Relaxed crystal structures

ErTl3 (Pm-3m), relaxed in r2SCAN:
{"group": "Pm-3m", "cell": {"a": 4.704}, "sites": [["Er", "1a", 0, 0, 0], ["Tl", "3c", 0, 0.5, 0.5]]}

Tl3Pb (Pm-3m), relaxed in r2SCAN:
{"group": "Pm-3m", "cell": {"a": 4.94}, "sites": [["Pb", "1a", 0, 0, 0], ["Tl", "3c", 0, 0.5, 0.5]]}

Hg3Pb (Pm-3m), relaxed in r2SCAN:
{"group": "Pm-3m", "cell": {"a": 4.714}, "sites": [["Pb", "1a", 0, 0, 0], ["Hg", "3c", 0, 0.5, 0.5]]}

Hg3Ga (Pm-3m), relaxed in r2SCAN:
{"group": "Pm-3m", "cell": {"a": 4.571}, "sites": [["Ga", "1a", 0, 0, 0], ["Hg", "3c", 0, 0.5, 0.5]]}

SrTl3 (Pm-3m), relaxed in r2SCAN:
{"group": "Pm-3m", "cell": {"a": 4.944}, "sites": [["Sr", "1a", 0, 0, 0], ["Tl", "3c", 0, 0.5, 0.5]]}

CaHg3 (Pm-3m), relaxed in r2SCAN:
{"group": "Pm-3m", "cell": {"a": 4.641}, "sites": [["Ca", "1a", 0, 0, 0], ["Hg", "3c", 0, 0.5, 0.5]]}
